Relaxed structures: Fd-3m Si(111) on Pa-3 MgSe2(100)

10 cells of Si(111) on 3 of MgSe2(100), with [1-21] along [010]; the film is strained by +0.6% and −3.2% in the plane and +0.7% along its normal. The learned potential PET-MAD placed the film on the substrate, for up to three pairs of terminations. DFT then relaxed up to 6 Å on each side of the interface, with the rest of the substrate held and the rest of the film rigid, and the same atoms of each slab alone.

The interface (H10Mg36Se72Si160), relaxed in r2SCAN+rVV10:
278
Lattice="6.4411 0 0 0 19.3233 0 0 0 57.6" pbc="T T F"
Se 5.731 0.814 6.663
Se 3.928 4.031 6.659
Se 5.731 7.255 6.663
Se 3.928 10.472 6.659
Se 5.731 13.696 6.663
Se 3.928 16.913 6.659
Mg 3.337 0.027 7.59
Mg 6.322 3.251 7.59
Mg 3.337 6.468 7.59
Mg 6.322 9.692 7.59
Mg 3.337 12.909 7.59
Mg 6.322 16.133 7.59
Se 2.534 2.607 7.98
Se 0.686 5.831 7.983
Se 2.534 9.049 7.98
Se 0.686 12.272 7.983
Se 2.534 15.489 7.98
Se 0.686 18.713 7.983
Se 5.732 2.509 10.014
Se 3.929 5.727 10.015
Se 5.732 8.95 10.014
Se 3.929 12.168 10.015
Se 5.732 15.391 10.014
Se 3.929 18.609 10.015
Mg 3.185 3.2 10.606
Mg 0.034 6.424 10.61
Mg 3.185 9.642 10.606
Mg 0.034 12.865 10.61
Mg 3.185 16.083 10.606
Mg 0.034 19.306 10.61
Se 2.534 0.686 11.334
Se 0.686 3.907 11.334
Se 2.534 7.127 11.334
Se 0.686 10.348 11.334
Se 2.534 13.568 11.334
Se 0.686 16.789 11.334
Se 5.755 0.686 13.183
Se 3.907 3.907 13.183
Se 5.755 7.127 13.183
Se 3.907 10.348 13.183
Se 5.755 13.568 13.183
Se 3.907 16.789 13.183
Mg 3.22 0 13.869
Mg 0 3.22 13.869
Mg 3.22 6.441 13.869
Mg 0 9.662 13.869
Mg 3.22 12.882 13.869
Mg 0 16.103 13.869
Se 2.534 2.534 14.555
Se 0.686 5.755 14.555
Se 2.534 8.976 14.555
Se 0.686 12.196 14.555
Se 2.534 15.417 14.555
Se 0.686 18.637 14.555
Se 5.755 2.534 16.403
Se 3.907 5.755 16.403
Se 5.755 8.976 16.403
Se 3.907 12.196 16.403
Se 5.755 15.417 16.403
Se 3.907 18.637 16.403
Mg 0 0 17.089
Mg 3.22 3.22 17.089
Mg 0 6.441 17.089
Mg 3.22 9.662 17.089
Mg 0 12.882 17.089
Mg 3.22 16.103 17.089
Se 2.534 0.686 17.775
Se 0.686 3.907 17.775
Se 2.534 7.127 17.775
Se 0.686 10.348 17.775
Se 2.534 13.568 17.775
Se 0.686 16.789 17.775
Se 3.877 3.923 19.543
Se 5.672 0.602 19.604
Se 3.88 10.296 19.608
Se 3.863 16.768 19.63
Se 5.771 7.175 19.747
Se 5.74 13.519 19.744
Mg 6.348 3.182 20.242
Mg 0.03 9.711 20.212
Mg 3.199 6.402 20.312
Mg 3.127 19.306 20.331
Mg 6.392 16.159 20.35
Mg 3.24 12.761 20.465
Se 2.441 2.546 20.842
Se 2.449 15.333 20.894
Se 0.689 5.71 21.05
Se 2.509 8.91 20.972
Se 0.603 18.687 21.106
Se 0.658 12.16 21.178
Se 5.886 2.674 22.698
Mg 3.609 3.493 22.928
Se 4.077 6.067 22.901
Se 4.18 11.663 22.893
Se 5.681 15.358 22.881
Se 3.79 18.579 22.887
Mg 3.22 16.133 23.226
Mg 3.798 8.971 23.32
Mg 6.123 0.341 23.777
Mg 0.023 5.036 23.887
Mg 0.021 12.969 23.871
Se 2.2 7.027 24.271
Se 2.25 10.855 24.263
Se 6.142 8.857 24.387
Se 0.193 16.955 24.396
Se 2.441 14.187 24.514
Se 2.377 0.212 24.589
Se 1.912 3.356 24.664
Si 5.829 1.177 26.372
Si 5.797 5.056 26.438
Si 5.844 12.775 26.414
Si 5.783 8.903 26.643
Si 2.555 6.943 26.671
Si 2.568 10.915 26.651
Si 2.564 14.667 26.726
Si 5.833 16.661 26.655
Si 2.566 3.178 26.83
Si 2.601 18.643 26.759
Si 4.825 3.109 27.322
Si 4.79 10.903 27.347
Si 4.799 14.65 27.345
Si 4.772 6.927 27.384
Si 1.529 8.933 27.406
Si 4.825 18.655 27.395
Si 1.439 1.231 27.505
Si 1.421 5.077 27.521
Si 1.449 12.784 27.514
Si 1.566 16.653 27.45
Si 4.758 3.112 29.698
Si 4.725 6.986 29.75
Si 4.74 10.85 29.725
Si 4.771 14.725 29.726
Si 1.52 1.191 29.834
Si 1.517 5.085 29.84
Si 1.54 8.923 29.776
Si 1.533 12.766 29.832
Si 1.548 16.654 29.806
Si 4.752 18.571 29.76
Si 3.717 1.196 30.57
Si 0.461 3.134 30.592
Si 3.713 5.038 30.57
Si 0.455 7.009 30.587
Si 3.71 8.923 30.576
Si 0.463 10.84 30.58
Si 3.726 12.789 30.568
Si 0.485 14.716 30.583
Si 3.727 16.64 30.577
Si 0.476 18.577 30.595
Si 3.709 1.192 32.932
Si 0.488 3.125 32.932
Si 3.709 5.057 32.932
Si 0.488 6.989 32.932
Si 3.709 8.922 32.932
Si 0.488 10.854 32.932
Si 3.709 12.786 32.932
Si 0.488 14.719 32.932
Si 3.709 16.651 32.932
Si 0.488 18.583 32.932
Si 5.88 1.192 33.736
Si 2.659 3.125 33.736
Si 5.88 5.057 33.736
Si 2.659 6.989 33.736
Si 5.88 8.922 33.736
Si 2.659 10.854 33.736
Si 5.88 12.786 33.736
Si 2.659 14.719 33.736
Si 5.88 16.651 33.736
Si 2.659 18.583 33.736
Si 5.856 1.192 36.088
Si 2.635 3.125 36.088
Si 5.856 5.057 36.088
Si 2.635 6.989 36.088
Si 5.856 8.922 36.088
Si 2.635 10.854 36.088
Si 5.856 12.786 36.088
Si 2.635 14.719 36.088
Si 5.856 16.651 36.088
Si 2.635 18.583 36.088
Si 1.586 1.192 36.893
Si 4.806 3.125 36.893
Si 1.586 5.057 36.893
Si 4.806 6.989 36.893
Si 1.586 8.922 36.893
Si 4.806 10.854 36.893
Si 1.586 12.786 36.893
Si 4.806 14.719 36.893
Si 1.586 16.651 36.893
Si 4.806 18.583 36.893
Si 1.562 1.192 39.245
Si 4.782 3.125 39.245
Si 1.562 5.057 39.245
Si 4.782 6.989 39.245
Si 1.562 8.922 39.245
Si 4.782 10.854 39.245
Si 1.562 12.786 39.245
Si 4.782 14.719 39.245
Si 1.562 16.651 39.245
Si 4.782 18.583 39.245
Si 3.733 1.192 40.049
Si 0.512 3.125 40.049
Si 3.733 5.057 40.049
Si 0.512 6.989 40.049
Si 3.733 8.922 40.049
Si 0.512 10.854 40.049
Si 3.733 12.786 40.049
Si 0.512 14.719 40.049
Si 3.733 16.651 40.049
Si 0.512 18.583 40.049
Si 3.709 1.192 42.402
Si 0.488 3.125 42.402
Si 3.709 5.057 42.402
Si 0.488 6.989 42.402
Si 3.709 8.922 42.402
Si 0.488 10.854 42.402
Si 3.709 12.786 42.402
Si 0.488 14.719 42.402
Si 3.709 16.651 42.402
Si 0.488 18.583 42.402
Si 5.88 1.192 43.206
Si 2.659 3.125 43.206
Si 5.88 5.057 43.206
Si 2.659 6.989 43.206
Si 5.88 8.922 43.206
Si 2.659 10.854 43.206
Si 5.88 12.786 43.206
Si 2.659 14.719 43.206
Si 5.88 16.651 43.206
Si 2.659 18.583 43.206
Si 5.897 1.196 45.552
Si 2.677 3.129 45.552
Si 5.897 5.061 45.552
Si 2.677 6.994 45.552
Si 5.897 8.926 45.552
Si 2.677 10.858 45.552
Si 5.897 12.791 45.552
Si 2.677 14.723 45.552
Si 5.897 16.655 45.552
Si 2.677 18.587 45.552
Si 1.631 1.197 46.351
Si 4.852 3.13 46.351
Si 1.631 5.062 46.351
Si 4.852 6.994 46.351
Si 1.631 8.927 46.351
Si 4.852 10.859 46.351
Si 1.631 12.791 46.351
Si 4.852 14.723 46.351
Si 1.631 16.656 46.351
Si 4.852 18.588 46.351
Si 1.633 1.201 48.698
Si 4.853 3.133 48.698
Si 1.633 5.066 48.698
Si 4.853 6.998 48.698
Si 1.633 8.93 48.698
Si 4.853 10.863 48.698
Si 1.633 12.795 48.698
Si 4.853 14.727 48.698
Si 1.633 16.66 48.698
Si 4.853 18.592 48.698
Si 3.808 1.202 49.473
Si 0.588 3.134 49.473
Si 3.808 5.066 49.473
Si 0.588 6.999 49.473
Si 3.808 8.931 49.473
Si 0.588 10.863 49.473
Si 3.808 12.796 49.473
Si 0.588 14.728 49.473
Si 3.808 16.66 49.473
Si 0.588 18.593 49.473
H 3.822 1.202 50.968
H 0.602 3.135 50.968
H 3.822 5.067 50.968
H 0.602 6.999 50.968
H 3.822 8.932 50.968
H 0.602 10.864 50.968
H 3.822 12.796 50.968
H 0.602 14.729 50.968
H 3.822 16.661 50.968
H 0.602 18.593 50.968

The strained slab of Fd-3m Si(111) alone (H10Si160), relaxed in r2SCAN+rVV10:
170
Lattice="6.4411 0 0 0 19.3233 0 0 0 38.4" pbc="T T F"
Si 5.734 1.149 6.723
Si 2.515 6.938 6.733
Si 5.734 12.726 6.723
Si 5.691 16.599 7.505
Si 2.541 14.605 7.627
Si 2.541 18.593 7.626
Si 2.515 3.093 7.681
Si 5.733 5.002 7.661
Si 5.733 8.872 7.662
Si 2.515 10.781 7.681
Si 1.288 1.167 7.94
Si 1.289 12.706 7.939
Si 4.793 14.52 7.944
Si 4.793 18.678 7.941
Si 4.777 2.927 7.956
Si 1.553 5.161 7.952
Si 4.512 6.937 7.954
Si 1.553 8.713 7.955
Si 4.778 10.947 7.954
Si 1.47 16.599 7.987
Si 1.495 1.145 10.33
Si 4.726 3.068 10.342
Si 1.499 5.005 10.342
Si 4.703 6.934 10.342
Si 1.5 8.862 10.344
Si 4.726 10.799 10.34
Si 1.495 12.722 10.33
Si 4.722 14.66 10.323
Si 4.722 18.532 10.321
Si 1.5 16.595 10.376
Si 3.669 1.137 11.136
Si 0.456 3.076 11.149
Si 3.674 4.995 11.148
Si 0.44 6.933 11.142
Si 3.675 8.873 11.148
Si 0.457 10.791 11.149
Si 3.67 12.73 11.136
Si 0.452 14.652 11.147
Si 3.689 16.596 11.128
Si 0.451 18.538 11.147
Si 3.674 1.137 13.497
Si 0.454 3.069 13.497
Si 3.674 5.002 13.497
Si 0.454 6.934 13.497
Si 3.674 8.866 13.497
Si 0.454 10.799 13.497
Si 3.674 12.731 13.497
Si 0.454 14.663 13.497
Si 3.674 16.596 13.497
Si 0.454 18.528 13.497
Si 5.845 1.137 14.302
Si 2.625 3.069 14.302
Si 5.845 5.002 14.302
Si 2.625 6.934 14.302
Si 5.845 8.866 14.302
Si 2.625 10.799 14.302
Si 5.845 12.731 14.302
Si 2.625 14.663 14.302
Si 5.845 16.596 14.302
Si 2.625 18.528 14.302
Si 5.821 1.137 16.654
Si 2.601 3.069 16.654
Si 5.821 5.002 16.654
Si 2.601 6.934 16.654
Si 5.821 8.866 16.654
Si 2.601 10.799 16.654
Si 5.821 12.731 16.654
Si 2.601 14.663 16.654
Si 5.821 16.596 16.654
Si 2.601 18.528 16.654
Si 1.551 1.137 17.458
Si 4.772 3.069 17.458
Si 1.551 5.002 17.458
Si 4.772 6.934 17.458
Si 1.551 8.866 17.458
Si 4.772 10.799 17.458
Si 1.551 12.731 17.458
Si 4.772 14.663 17.458
Si 1.551 16.596 17.458
Si 4.772 18.528 17.458
Si 1.527 1.137 19.811
Si 4.748 3.069 19.811
Si 1.527 5.002 19.811
Si 4.748 6.934 19.811
Si 1.527 8.866 19.811
Si 4.748 10.799 19.811
Si 1.527 12.731 19.811
Si 4.748 14.663 19.811
Si 1.527 16.596 19.811
Si 4.748 18.528 19.811
Si 3.698 1.137 20.615
Si 0.478 3.069 20.615
Si 3.698 5.002 20.615
Si 0.478 6.934 20.615
Si 3.698 8.866 20.615
Si 0.478 10.799 20.615
Si 3.698 12.731 20.615
Si 0.478 14.663 20.615
Si 3.698 16.596 20.615
Si 0.478 18.528 20.615
Si 3.674 1.137 22.967
Si 0.454 3.069 22.967
Si 3.674 5.002 22.967
Si 0.454 6.934 22.967
Si 3.674 8.866 22.967
Si 0.454 10.799 22.967
Si 3.674 12.731 22.967
Si 0.454 14.663 22.967
Si 3.674 16.596 22.967
Si 0.454 18.528 22.967
Si 5.845 1.137 23.772
Si 2.625 3.069 23.772
Si 5.845 5.002 23.772
Si 2.625 6.934 23.772
Si 5.845 8.866 23.772
Si 2.625 10.799 23.772
Si 5.845 12.731 23.772
Si 2.625 14.663 23.772
Si 5.845 16.596 23.772
Si 2.625 18.528 23.772
Si 5.862 1.141 26.117
Si 2.642 3.074 26.117
Si 5.862 5.006 26.117
Si 2.642 6.938 26.117
Si 5.862 8.871 26.117
Si 2.642 10.803 26.117
Si 5.862 12.735 26.117
Si 2.642 14.668 26.117
Si 5.862 16.6 26.117
Si 2.642 18.532 26.117
Si 1.597 1.142 26.917
Si 4.817 3.074 26.917
Si 1.597 5.007 26.917
Si 4.817 6.939 26.917
Si 1.597 8.871 26.917
Si 4.817 10.804 26.917
Si 1.597 12.736 26.917
Si 4.817 14.668 26.917
Si 1.597 16.601 26.917
Si 4.817 18.533 26.917
Si 1.598 1.146 29.263
Si 4.818 3.078 29.263
Si 1.598 5.011 29.263
Si 4.818 6.943 29.263
Si 1.598 8.875 29.263
Si 4.818 10.807 29.263
Si 1.598 12.74 29.263
Si 4.818 14.672 29.263
Si 1.598 16.605 29.263
Si 4.818 18.537 29.263
Si 3.773 1.147 30.039
Si 0.553 3.079 30.039
Si 3.773 5.011 30.039
Si 0.553 6.943 30.039
Si 3.773 8.876 30.039
Si 0.553 10.808 30.039
Si 3.773 12.74 30.039
Si 0.553 14.673 30.039
Si 3.773 16.605 30.039
Si 0.553 18.537 30.039
H 3.787 1.147 31.533
H 0.567 3.08 31.533
H 3.787 5.012 31.533
H 0.567 6.944 31.533
H 3.787 8.877 31.533
H 0.567 10.809 31.533
H 3.787 12.741 31.533
H 0.567 14.674 31.533
H 3.787 16.606 31.533
H 0.567 18.538 31.533
